Relaxed crystal structures

Co2NbGa (Fm-3m), relaxed in PBE:
{"group": "Fm-3m", "cell": {"a": 5.96}, "sites": [["Co", "8c", 0.25, 0.25, 0.25], ["Nb", "4a", 0, 0, 0], ["Ga", "4b", 0.5, 0.5, 0.5]]}

YCo4Ga (Cmmm), relaxed in PBE:
{"group": "Cmmm", "cell": {"a": 4.893, "b": 8.842, "c": 4.003}, "sites": [["Y", "2a", 0, 0, 0], ["Co", "4i", 0, 0.3107, 0], ["Co", "4f", 0.25, 0.25, 0.5], ["Ga", "2c", 0.5, 0, 0.5]]}

Fe3Co4Ga (Im-3m), relaxed in PBE:
{"group": "Im-3m", "cell": {"a": 5.714}, "sites": [["Ga", "2a", 0, 0, 0], ["Fe", "6b", 0, 0.5, 0.5], ["Co", "8c", 0.25, 0.25, 0.25]]}

Rh2CoGa (Fm-3m), relaxed in PBE:
{"group": "Fm-3m", "cell": {"a": 5.992}, "sites": [["Rh", "8c", 0.25, 0.25, 0.25], ["Co", "4a", 0, 0, 0], ["Ga", "4b", 0.5, 0.5, 0.5]]}

Fe2Co5Ga (I4/mmm), relaxed in PBE:
{"group": "I4/mmm", "cell": {"a": 5.657, "c": 5.773}, "sites": [["Ga", "2a", 0, 0, 0], ["Co", "2b", 0, 0, 0.5], ["Fe", "4c", 0, 0.5, 0], ["Co", "8f", 0.25, 0.25, 0.25]]}

Fe4Co3Ga (R-3m), relaxed in PBE:
{"group": "R-3m", "cell": {"a": 8.071, "c": 4.969}, "sites": [["Ga", "3a", 0, 0, 0], ["Fe", "3b", 0, 0, 0.5], ["Fe", "9e", 0.5, 0, 0], ["Co", "9d", 0.5, 0, 0.5]]}
